Relaxed structures from a DFT study of Ru at the coincidence interface of Mo(001) with TiN(001)

They can include metastable forms and reference structures, such as a clean host or a free molecule. Learned potentials proposed many of the starting structures, and made any amorphous part.

A periodic cell (Mo73N36RuTi36), relaxed in r2SCAN with the first 26 atoms held:
146
Lattice="6.3013 6.3013 0 -6.3013 6.3013 0 -0.3913 -0.3913 23.6406" pbc="T T T"
Ti 0.128 2.231 19.224
N -2.032 6.373 19.151
Ti 2.118 4.221 19.257
N -4.114 4.291 19.339
Ti 0.077 6.375 19.267
Ti -2.03 8.482 19.267
Ti 2.101 8.51 19.252
Ti 0.106 10.506 19.252
Ti -2.035 4.213 19.351
N 0.045 4.298 19.352
N 4.235 4.281 19.358
N 2.178 6.338 19.358
Ti -4.191 6.37 19.351
Ti 4.269 6.372 19.354
N 0.043 8.448 19.354
N -4.107 8.45 19.352
N 0.029 0.049 19.465
N -2.054 2.132 19.465
Mo -3.588 4.816 21.495
Mo -0.289 4.812 21.5
Mo 2.977 5.08 21.509
Mo -3.592 8.115 21.5
Mo -0.277 8.128 21.508
Mo -0.518 1.585 21.584
Mo 3.044 7.966 21.555
Mo -0.438 11.449 21.555
Mo 0.067 2.172 0.991
Mo -3.088 5.319 0.981
Mo 0.055 5.321 0.976
Mo 3.194 5.298 0.982
Mo -3.083 8.46 0.978
Mo 0.048 8.453 0.977
Mo 3.191 8.47 0.999
Mo 0.064 11.597 0.999
Mo -1.521 3.745 2.534
Mo 1.633 3.738 2.526
Mo -4.662 6.884 2.534
Mo -1.518 6.887 2.516
Mo 1.624 6.885 2.534
Mo -1.521 10.029 2.533
Mo 1.63 10.035 2.542
Mo 4.78 6.884 2.582
Mo 0.057 2.163 4.114
Mo -3.095 5.311 4.14
Mo 0.055 5.322 4.134
Mo 3.204 5.309 4.14
Mo -3.086 8.461 4.135
Mo 0.054 8.461 4.147
Mo 3.196 8.462 4.143
Mo 0.056 11.602 4.144
Mo -1.53 3.746 5.68
Mo 1.642 3.748 5.679
Mo -4.662 6.875 5.679
Mo -1.524 6.883 5.704
Mo 1.635 6.883 5.706
Mo 4.768 6.873 5.697
Mo -1.524 10.041 5.708
Mo 1.633 10.04 5.71
Mo 0.057 2.162 7.159
Mo -3.094 5.312 7.293
Mo 0.056 5.338 7.298
Mo 3.206 5.309 7.29
Mo -3.07 8.463 7.298
Mo 0.053 8.46 7.266
Mo 3.182 8.462 7.296
Mo 0.056 11.588 7.299
Mo -1.354 3.575 8.766
Mo 1.468 3.576 8.769
Mo -4.831 7.05 8.764
Mo 4.943 7.05 8.77
Mo -1.622 6.787 8.879
Mo 1.735 6.783 8.875
Mo -1.624 10.139 8.879
Mo 1.737 10.141 8.875
Mo 0.061 8.467 9.976
Mo 0.061 5.7 10.634
Mo -2.725 8.465 10.622
Mo 2.833 8.461 10.626
Mo 0.057 11.243 10.622
Ru 0.058 2.151 10.709
Mo -2.184 4.4 10.988
Mo 2.296 4.407 10.99
Mo -4.005 6.217 10.987
Mo 4.116 6.221 10.995
Ti 0.06 8.463 12.533
N 0.058 6.354 12.822
N -2.052 8.462 12.817
N 2.167 8.46 12.834
N 0.056 10.571 12.835
N 0.055 2.157 12.893
Ti 0.057 0.107 12.975
Ti -1.996 2.16 12.976
Ti 2.107 2.163 12.98
Ti -4.202 4.202 13.004
Ti 0.059 4.209 12.98
N -2.043 4.261 13.007
N 2.158 4.262 13.016
N -4.144 6.361 13.007
Ti -1.984 6.421 12.992
Ti 2.102 6.421 13.006
N 4.259 6.362 13.02
Ti -1.984 10.505 13.003
Ti -2.038 4.254 15.043
Ti -4.15 6.365 15.043
N -2.045 6.36 15.036
Ti 0.06 6.386 15.039
Ti -2.017 8.465 15.04
N 0.059 8.464 15.034
N -2.052 2.16 15.082
Ti 0.057 2.161 15.134
N -4.141 4.264 15.064
N 0.056 4.272 15.071
Ti 2.152 4.255 15.062
N 4.259 4.265 15.065
N -6.243 6.353 15.082
N 2.162 6.362 15.066
Ti 4.266 6.367 15.063
N -4.133 8.46 15.07
Ti 2.134 8.464 15.065
Ti 0.058 10.538 15.065
Ti 0.041 0.055 17.24
Ti -2.049 2.143 17.24
N 0.056 2.16 17.189
Ti -4.126 4.279 17.174
N -2.045 4.25 17.206
Ti 0.038 4.285 17.191
N 2.159 4.263 17.184
Ti 4.26 4.288 17.193
N -4.155 6.36 17.206
Ti -2.05 6.355 17.181
N 0.065 6.366 17.179
Ti 2.184 6.363 17.192
N 4.262 6.366 17.226
Ti -4.121 8.443 17.191
N -2.039 8.471 17.179
Ti 0.045 8.45 17.197
N 2.158 8.464 17.182
N 0.059 10.562 17.182
Mo 1.241 3.344 22.994
Mo -1.91 3.368 23.03
Mo -5.039 6.497 23.029
Mo -1.913 6.493 22.95
Mo 1.222 6.498 22.992
Mo -1.908 9.629 22.992
Mo 1.232 9.637 23.003
Mo 4.384 6.488 23.18

A slab (Mo73N36RuTi36), relaxed in r2SCAN with the first 26 atoms held:
146
Lattice="6.3013 6.3013 0 -6.3013 6.3013 0 0 0 35.49" pbc="T T F"
Ti 0.128 2.231 12.841
N -2.032 6.373 12.768
Ti 2.118 4.221 12.874
Ti 0.077 6.375 12.884
Ti -2.03 8.482 12.884
Ti 2.101 8.51 12.869
Ti 0.106 10.506 12.869
Ti -2.035 4.213 12.968
N -4.114 4.291 12.956
N 0.045 4.298 12.969
N 4.235 4.281 12.975
N 2.178 6.338 12.975
Ti -4.191 6.37 12.968
Ti 4.269 6.372 12.971
N 0.043 8.448 12.971
N -4.107 8.45 12.969
N 0.029 0.049 13.082
N -2.054 2.132 13.082
Mo -3.588 4.816 15.112
Mo -0.289 4.812 15.117
Mo 2.977 5.08 15.126
Mo -3.592 8.115 15.117
Mo -0.277 8.128 15.126
Mo -0.518 1.585 15.201
Mo 3.044 7.966 15.172
Mo -0.438 11.449 15.172
N 0.052 2.156 6.526
N -2.043 4.259 6.495
N 2.16 4.264 6.509
N -4.146 6.362 6.495
N 0.057 6.362 6.499
N 4.258 6.361 6.512
N -2.044 8.463 6.498
N 2.162 8.458 6.517
N 0.053 10.567 6.517
Ti 0.056 0.059 6.684
Ti -2.045 2.161 6.684
Ti 2.158 2.158 6.675
Ti -4.143 4.263 6.677
Ti 0.055 4.262 6.675
Ti 4.256 4.261 6.679
Ti -2.044 6.361 6.652
Ti 2.158 6.36 6.679
Ti 0.056 8.46 6.673
N -2.045 6.361 8.646
N 0.056 0.06 8.691
N -2.043 2.16 8.691
Ti 0.06 2.164 8.717
N 2.158 2.157 8.674
N -4.142 4.264 8.68
Ti -2.045 4.257 8.668
N 0.053 4.262 8.674
Ti 2.15 4.254 8.69
N 4.259 4.261 8.679
Ti -4.149 6.361 8.668
Ti 0.061 6.362 8.676
N 2.157 6.363 8.679
Ti 4.259 6.363 8.692
Ti -2.043 8.465 8.676
N 0.055 8.46 8.669
Ti 2.152 8.468 8.702
Ti 0.062 10.557 8.701
Ti 0.039 0.058 10.831
Ti -2.046 2.143 10.833
N 0.057 2.162 10.809
N -2.043 4.249 10.832
Ti -4.121 4.285 10.791
Ti 0.038 4.279 10.782
N 2.155 4.259 10.807
Ti 4.254 4.294 10.809
Ti -2.057 6.348 10.799
N -4.156 6.362 10.831
N 0.064 6.363 10.81
Ti 2.19 6.358 10.807
Ti -4.126 8.443 10.782
N -2.042 8.47 10.81
Ti 0.046 8.452 10.769
N 2.159 8.463 10.813
N 0.058 10.563 10.813
N 4.263 6.367 10.853
Mo 1.241 3.347 16.615
Mo -1.914 6.491 16.564
Mo 1.223 6.499 16.614
Mo -1.907 9.627 16.611
Mo 1.231 9.637 16.625
Mo -1.91 3.366 16.653
Mo -5.04 6.496 16.653
Mo 4.383 6.487 16.808
Mo -3.483 4.924 18.235
Mo -0.339 4.93 18.23
Mo 2.799 4.906 18.233
Mo -3.476 8.067 18.232
Mo -0.345 8.06 18.229
Mo 2.793 8.078 18.246
Mo -0.327 1.778 18.257
Mo -0.329 11.2 18.25
Mo 1.236 3.342 19.793
Mo -1.914 3.351 19.804
Mo -5.058 6.492 19.8
Mo -1.915 6.494 19.77
Mo 1.229 6.489 19.798
Mo -1.918 9.636 19.789
Mo 1.235 9.643 19.807
Mo 4.388 6.492 19.855
Mo -0.341 1.768 21.391
Mo -3.488 4.918 21.382
Mo -0.341 4.919 21.38
Mo 2.809 4.914 21.385
Mo -3.489 8.067 21.385
Mo -0.344 8.066 21.379
Mo 2.81 8.067 21.381
Mo -0.339 11.216 21.391
Mo 1.235 3.343 22.943
Mo -5.069 6.49 22.944
Mo -1.919 3.34 22.958
Mo -1.914 6.493 22.951
Mo 1.234 6.494 22.981
Mo 4.383 6.491 22.974
Mo -1.915 9.641 22.957
Mo 1.233 9.64 22.983
Mo -0.365 1.767 24.531
Mo -3.487 4.904 24.526
Mo -0.35 4.934 24.533
Mo 2.812 4.927 24.524
Mo -3.462 8.065 24.537
Mo -0.33 8.066 24.522
Mo 2.799 8.067 24.506
Mo -0.349 11.2 24.534
Mo -1.932 3.329 26.147
Mo 1.234 3.345 26.066
Mo -5.068 6.487 26.066
Mo -1.913 6.475 26.133
Mo 4.369 6.504 26.15
Mo -1.912 9.656 26.133
Mo 1.255 6.489 26.168
Mo 1.257 9.644 26.168
Ru -0.417 8.067 27.425
Mo 2.834 8.069 27.508
Mo -0.241 1.77 27.649
Mo 2.76 4.827 27.584
Mo -0.288 4.862 27.593
Mo -3.532 4.996 27.584
Mo -0.282 11.282 27.595
Mo -3.546 8.065 27.656
Mo 1.246 3.359 28.971
Mo -5.048 6.475 28.969

A slab (Mo74N36RuTi36), relaxed in r2SCAN with the first 26 atoms held:
147
Lattice="6.3013 6.3013 0 -6.3013 6.3013 0 0 0 35.49" pbc="T T F"
Ti 0.128 2.231 12.841
N -2.032 6.373 12.768
Ti 2.118 4.221 12.874
Ti 0.077 6.375 12.884
Ti -2.03 8.482 12.884
Ti 2.101 8.51 12.869
Ti 0.106 10.506 12.869
Ti -2.035 4.213 12.968
N -4.114 4.291 12.956
N 0.045 4.298 12.969
N 4.235 4.281 12.975
N 2.178 6.338 12.975
Ti -4.191 6.37 12.968
Ti 4.269 6.372 12.971
N 0.043 8.448 12.971
N -4.107 8.45 12.969
N 0.029 0.049 13.082
N -2.054 2.132 13.082
Mo -3.588 4.816 15.112
Mo -0.289 4.812 15.117
Mo 2.977 5.08 15.126
Mo -3.592 8.115 15.117
Mo -0.277 8.128 15.126
Mo -0.518 1.585 15.201
Mo 3.044 7.966 15.172
Mo -0.438 11.449 15.172
N 0.052 2.156 6.526
N -2.043 4.259 6.495
N 2.16 4.264 6.509
N -4.146 6.362 6.495
N 0.057 6.362 6.499
N 4.257 6.362 6.512
N -2.044 8.463 6.498
N 2.162 8.459 6.517
N 0.053 10.567 6.518
Ti 0.056 0.06 6.684
Ti -2.044 2.161 6.684
Ti 2.158 2.159 6.675
Ti -4.143 4.263 6.677
Ti 0.054 4.263 6.675
Ti 4.256 4.261 6.678
Ti -2.045 6.361 6.652
Ti 2.158 6.36 6.679
Ti 0.056 8.46 6.673
N -2.045 6.361 8.646
N 0.056 0.061 8.691
N -2.043 2.16 8.691
Ti 0.06 2.165 8.718
N 2.158 2.157 8.674
N -4.142 4.264 8.68
Ti -2.045 4.257 8.668
N 0.053 4.263 8.674
Ti 2.15 4.254 8.69
N 4.259 4.261 8.679
Ti -4.149 6.361 8.668
Ti 0.061 6.362 8.677
N 2.158 6.363 8.679
Ti 4.259 6.363 8.691
Ti -2.043 8.465 8.676
N 0.055 8.46 8.669
Ti 2.152 8.468 8.702
Ti 0.062 10.557 8.701
Ti 0.039 0.058 10.831
Ti -2.046 2.144 10.834
N 0.057 2.162 10.809
N -2.043 4.249 10.832
Ti -4.121 4.285 10.79
Ti 0.038 4.279 10.781
N 2.156 4.259 10.808
Ti 4.254 4.294 10.809
Ti -2.057 6.348 10.799
N -4.156 6.362 10.831
N 0.064 6.363 10.811
Ti 2.19 6.358 10.807
Ti -4.126 8.443 10.781
N -2.042 8.47 10.811
Ti 0.047 8.452 10.769
N 2.159 8.463 10.813
N 0.058 10.563 10.813
N 4.263 6.367 10.853
Mo 1.242 3.346 16.611
Mo -1.909 3.366 16.645
Mo -5.041 6.496 16.648
Mo -1.913 6.491 16.561
Mo 1.224 6.498 16.607
Mo -1.906 9.628 16.603
Mo 1.232 9.637 16.622
Mo 4.383 6.487 16.803
Mo -3.48 4.925 18.233
Mo -0.337 4.93 18.232
Mo 2.801 4.906 18.236
Mo -3.475 8.068 18.232
Mo -0.343 8.061 18.229
Mo 2.796 8.078 18.25
Mo -0.328 11.201 18.25
Mo -0.326 1.779 18.259
Mo 1.24 3.344 19.791
Mo -1.912 3.352 19.792
Mo -5.055 6.492 19.797
Mo -1.911 6.495 19.767
Mo 1.232 6.49 19.786
Mo -1.914 9.636 19.778
Mo 1.238 9.641 19.803
Mo 4.389 6.493 19.852
Mo -0.336 1.768 21.397
Mo -3.485 4.917 21.38
Mo -0.338 4.917 21.389
Mo 2.814 4.913 21.393
Mo -3.486 8.067 21.387
Mo -0.34 8.066 21.382
Mo 2.814 8.069 21.392
Mo -0.336 11.216 21.388
Mo -1.909 3.34 22.934
Mo 1.239 3.344 22.947
Mo -5.064 6.493 22.942
Mo -1.911 6.49 22.947
Mo -1.915 9.643 22.929
Mo 1.24 6.495 22.953
Mo 4.388 6.49 22.974
Mo 1.239 9.64 22.973
Mo -0.351 1.764 24.535
Mo -3.485 4.908 24.522
Mo -0.351 4.923 24.547
Mo 2.826 4.92 24.544
Mo -3.468 8.062 24.536
Mo -0.339 8.076 24.535
Mo 2.815 8.075 24.535
Mo -0.336 11.206 24.522
Mo -1.927 3.34 26.118
Mo 1.239 3.36 26.082
Mo -5.063 6.482 26.063
Mo -1.905 6.508 26.139
Mo 1.238 6.484 26.079
Mo 4.382 6.508 26.148
Mo -1.897 9.641 26.114
Mo 1.239 9.626 26.157
Mo -3.503 4.963 27.582
Mo -0.403 8.119 27.593
Mo 2.865 8.111 27.588
Mo -0.303 11.272 27.582
Mo -0.267 1.771 27.666
Mo -0.412 4.863 27.655
Mo 2.884 4.855 27.655
Mo -3.548 8.065 27.662
Ru 1.235 6.436 28.715
Mo 1.235 3.409 28.948
Mo -5.057 6.537 28.967

A slab (Mo73N36RuTi36), relaxed in r2SCAN with the first 26 atoms held:
146
Lattice="6.3013 6.3013 0 -6.3013 6.3013 0 0 0 35.49" pbc="T T F"
Ti 0.128 2.231 12.841
N -2.032 6.373 12.768
Ti 2.118 4.221 12.874
Ti 0.077 6.375 12.884
Ti -2.03 8.482 12.884
Ti 2.101 8.51 12.869
Ti 0.106 10.506 12.869
Ti -2.035 4.213 12.968
N -4.114 4.291 12.956
N 0.045 4.298 12.969
N 4.235 4.281 12.975
N 2.178 6.338 12.975
Ti -4.191 6.37 12.968
Ti 4.269 6.372 12.971
N 0.043 8.448 12.971
N -4.107 8.45 12.969
N 0.029 0.049 13.082
N -2.054 2.132 13.082
Mo -3.588 4.816 15.112
Mo -0.289 4.812 15.117
Mo 2.977 5.08 15.126
Mo -3.592 8.115 15.117
Mo -0.277 8.128 15.126
Mo -0.518 1.585 15.201
Mo 3.044 7.966 15.172
Mo -0.438 11.449 15.172
N 0.052 2.156 6.526
N -2.043 4.259 6.495
N 2.16 4.264 6.509
N -4.146 6.362 6.495
N 0.057 6.362 6.499
N 4.258 6.361 6.512
N -2.044 8.463 6.499
N 2.162 8.458 6.517
N 0.053 10.567 6.518
Ti 0.056 0.059 6.685
Ti -2.045 2.161 6.684
Ti 2.158 2.158 6.675
Ti -4.143 4.263 6.677
Ti 0.055 4.262 6.675
Ti 4.256 4.261 6.679
Ti -2.044 6.361 6.652
Ti 2.158 6.361 6.679
Ti 0.055 8.46 6.673
N -2.045 6.361 8.646
N 0.056 0.06 8.691
N -2.043 2.16 8.691
Ti 0.06 2.164 8.718
N 2.158 2.157 8.674
N -4.142 4.264 8.68
Ti -2.045 4.257 8.668
N 0.053 4.262 8.674
Ti 2.15 4.254 8.69
N 4.258 4.261 8.679
Ti -4.149 6.361 8.668
Ti 0.061 6.362 8.677
N 2.157 6.363 8.679
Ti 4.259 6.363 8.692
Ti -2.043 8.465 8.676
N 0.055 8.46 8.669
Ti 2.152 8.468 8.702
Ti 0.062 10.557 8.701
Ti 0.039 0.058 10.831
Ti -2.046 2.143 10.833
N 0.057 2.162 10.809
N -2.043 4.249 10.832
Ti -4.121 4.285 10.79
Ti 0.038 4.279 10.782
N 2.155 4.259 10.808
Ti 4.254 4.294 10.808
Ti -2.057 6.348 10.798
N -4.156 6.362 10.831
N 0.064 6.363 10.81
Ti 2.19 6.358 10.807
Ti -4.126 8.443 10.782
N -2.042 8.47 10.811
Ti 0.046 8.452 10.77
N 2.158 8.463 10.813
N 0.058 10.563 10.813
N 4.263 6.367 10.853
Mo 1.242 3.346 16.613
Mo -1.913 6.491 16.563
Mo 1.224 6.498 16.612
Mo -1.906 9.627 16.609
Mo 1.232 9.637 16.624
Mo -1.909 3.365 16.651
Mo -5.04 6.495 16.651
Mo 4.383 6.487 16.805
Mo -3.481 4.924 18.235
Mo -0.337 4.929 18.23
Mo 2.802 4.905 18.233
Mo -3.476 8.067 18.231
Mo -0.344 8.06 18.228
Mo 2.796 8.077 18.247
Mo -0.324 1.778 18.259
Mo -0.326 11.201 18.25
Mo 1.24 3.343 19.792
Mo -1.911 3.35 19.801
Mo -5.055 6.492 19.801
Mo -1.912 6.493 19.769
Mo 1.231 6.49 19.795
Mo -1.915 9.635 19.786
Mo 1.238 9.643 19.808
Mo 4.39 6.491 19.854
Mo -0.338 1.769 21.394
Mo -3.486 4.916 21.383
Mo -0.336 4.919 21.381
Mo 2.811 4.916 21.385
Mo -3.484 8.069 21.384
Mo -0.341 8.065 21.375
Mo 2.814 8.067 21.383
Mo -0.336 11.215 21.392
Mo -1.914 3.341 22.949
Mo 1.238 3.343 22.939
Mo -1.911 6.493 22.946
Mo -1.912 9.644 22.944
Mo -5.064 6.488 22.952
Mo 1.239 6.497 22.972
Mo 4.388 6.493 22.973
Mo 1.238 9.639 22.979
Mo -0.355 1.765 24.536
Mo -3.488 4.898 24.528
Mo -0.34 4.935 24.527
Mo 2.815 4.932 24.526
Mo -3.468 8.064 24.536
Mo -0.329 8.065 24.516
Mo 2.803 8.068 24.514
Mo -0.336 11.2 24.529
Mo -1.923 3.335 26.124
Mo 1.239 3.342 26.069
Mo -5.063 6.477 26.08
Mo -1.915 6.483 26.13
Mo 4.388 6.485 26.141
Mo -1.899 9.636 26.121
Mo 1.238 6.51 26.168
Mo 1.24 9.651 26.181
Mo -0.539 8.026 27.542
Mo 2.986 8.045 27.532
Mo -0.315 1.837 27.635
Mo 2.735 4.832 27.596
Mo -3.507 4.928 27.586
Mo -0.26 4.857 27.597
Mo -3.497 8.128 27.637
Mo -0.315 11.238 27.584
Ru -5.056 6.476 28.826
Mo 1.234 3.323 28.975

A slab (Mo74N36RuTi36), relaxed in r2SCAN with the first 26 atoms held:
147
Lattice="6.3013 6.3013 0 -6.3013 6.3013 0 0 0 35.49" pbc="T T F"
Ti 0.128 2.231 12.841
N -2.032 6.373 12.768
Ti 2.118 4.221 12.874
Ti 0.077 6.375 12.884
Ti -2.03 8.482 12.884
Ti 2.101 8.51 12.869
Ti 0.106 10.506 12.869
Ti -2.035 4.213 12.968
N -4.114 4.291 12.956
N 0.045 4.298 12.969
N 4.235 4.281 12.975
N 2.178 6.338 12.975
Ti -4.191 6.37 12.968
Ti 4.269 6.372 12.971
N 0.043 8.448 12.971
N -4.107 8.45 12.969
N 0.029 0.049 13.082
N -2.054 2.132 13.082
Mo -3.588 4.816 15.112
Mo -0.289 4.812 15.117
Mo 2.977 5.08 15.126
Mo -3.592 8.115 15.117
Mo -0.277 8.128 15.126
Mo -0.518 1.585 15.201
Mo 3.044 7.966 15.172
Mo -0.438 11.449 15.172
Ru -0.36 2.112 4.837
Ti -2.037 2.154 6.468
N -2.068 4.283 6.548
N 2.168 4.266 6.529
N -4.138 6.355 6.515
N 0.057 6.352 6.497
N -2.034 8.46 6.491
N 2.159 8.457 6.515
N 0.053 10.572 6.517
Ti 0.059 4.276 6.594
Ti -6.242 6.344 6.58
N 4.228 6.329 6.565
N 0.105 2.161 6.705
Ti -4.144 4.262 6.68
Ti -2.044 6.365 6.663
Ti 2.155 6.356 6.683
Ti -4.098 8.458 6.652
Ti 0.046 8.456 6.679
Ti -2.047 10.554 6.689
N -2.047 6.355 8.649
N -2.051 2.159 8.673
Ti 0.034 2.154 8.708
Ti -2.031 4.229 8.677
Ti 2.138 4.248 8.697
N -4.14 4.263 8.676
N 0.055 4.265 8.654
N 4.257 4.264 8.681
N -6.243 6.353 8.667
Ti -4.16 6.366 8.675
Ti 0.058 6.365 8.684
N 2.158 6.36 8.678
Ti 4.273 6.385 8.699
N -4.14 8.458 8.667
Ti -2.039 8.465 8.683
N 0.065 8.463 8.669
Ti 2.173 8.465 8.703
Ti 0.059 10.558 8.708
N 0.055 2.161 10.791
N -2.044 4.247 10.833
Ti -4.119 4.287 10.78
Ti 0.036 4.278 10.803
N 2.156 4.259 10.81
Ti 4.254 4.296 10.808
Ti -2.056 6.349 10.798
N -4.156 6.361 10.833
N 0.066 6.359 10.812
Ti 2.192 6.357 10.802
Ti -4.127 8.44 10.787
Ti 0.045 8.448 10.757
N -2.043 8.471 10.815
N 2.165 8.463 10.811
N 0.059 10.567 10.813
Ti 0.038 0.062 10.859
Ti -2.044 2.14 10.878
N 4.263 6.368 10.856
Mo 1.241 3.347 16.616
Mo -1.914 6.49 16.562
Mo 1.223 6.498 16.613
Mo -1.907 9.627 16.611
Mo 1.232 9.637 16.624
Mo -1.91 3.365 16.652
Mo -5.04 6.496 16.652
Mo 4.382 6.486 16.804
Mo -3.481 4.924 18.235
Mo -0.339 4.93 18.23
Mo 2.801 4.906 18.233
Mo -3.475 8.067 18.232
Mo -0.344 8.061 18.227
Mo 2.794 8.078 18.248
Mo -0.325 1.779 18.258
Mo -0.327 11.201 18.251
Mo 1.239 3.344 19.794
Mo -1.912 3.352 19.804
Mo -5.055 6.492 19.801
Mo -1.913 6.495 19.769
Mo 1.231 6.491 19.797
Mo -1.915 9.637 19.788
Mo 1.237 9.643 19.807
Mo 4.39 6.492 19.854
Mo -0.336 1.769 21.393
Mo -3.487 4.918 21.382
Mo -0.337 4.92 21.38
Mo 2.811 4.916 21.385
Mo -3.486 8.068 21.384
Mo -0.341 8.067 21.375
Mo 2.814 8.07 21.385
Mo -0.336 11.217 21.391
Mo 1.238 3.345 22.943
Mo -5.064 6.492 22.945
Mo -1.914 3.342 22.96
Mo -1.912 6.493 22.95
Mo 1.239 6.496 22.977
Mo 4.388 6.493 22.976
Mo -1.912 9.645 22.955
Mo 1.238 9.641 22.979
Mo -0.358 1.769 24.529
Mo -3.484 4.903 24.528
Mo -0.342 4.936 24.527
Mo 2.814 4.931 24.525
Mo -3.464 8.067 24.529
Mo -0.328 8.068 24.511
Mo 2.802 8.069 24.512
Mo -0.34 11.203 24.528
Mo -1.934 3.334 26.143
Mo 1.239 3.354 26.066
Mo -5.063 6.482 26.066
Mo -1.893 6.503 26.14
Mo 4.366 6.503 26.144
Mo -1.89 9.633 26.138
Mo 1.237 6.511 26.177
Mo 1.238 9.627 26.179
Mo -0.466 8.068 27.526
Mo 2.93 8.069 27.524
Mo -0.248 1.771 27.65
Mo -0.271 4.828 27.593
Mo 2.742 4.816 27.595
Mo -3.555 5.012 27.595
Mo -3.574 8.067 27.648
Mo -0.269 11.317 27.596
Mo 1.235 3.359 28.992
Mo -5.063 6.48 28.991
